Relaxed surfaces of LuCaAlO4 (Pnma)

Miller indices refer to the conventional cell with roughly a = 11.4 Å, b = 6.5 Å, c = 5.1 Å. A slab's termination, or an adsorbate's site, needn't be the most stable one. Unless it was free, the lattice is the bulk crystal's, which may come from another functional.

A (100) slab (4 Al, 4 Ca, 4 Lu and 16 O atoms), relaxed in r2SCAN:
28
Lattice="5.1282 0 0 0 6.6703 0 0 0 25.8163" pbc="T T F"
Ca 2.744 1.668 7.933
O 3.684 3.518 8.433
O 3.684 6.487 8.433
Al 2.973 5.003 9.075
O 1.256 5.003 9.353
O 1.309 1.668 9.535
Lu 0.012 3.369 10.126
Lu 0.012 6.636 10.126
O 3.822 5.003 10.7
O 3.907 1.668 11.011
Al 2.17 1.668 11.178
O 1.362 0.264 11.867
O 1.362 3.071 11.867
Ca 2.472 5.003 12.566
Ca 5.036 1.668 13.251
O 3.926 3.6 13.949
O 3.926 6.406 13.949
Al 4.734 5.003 14.639
O 1.342 5.003 14.806
O 1.258 1.668 15.116
Lu 2.576 0.034 15.69
Lu 2.576 3.301 15.69
O 3.873 5.003 16.282
O 3.82 1.668 16.463
Al 0.408 1.668 16.742
O 1.12 0.183 17.383
O 1.12 3.152 17.383
Ca 0.18 5.003 17.883
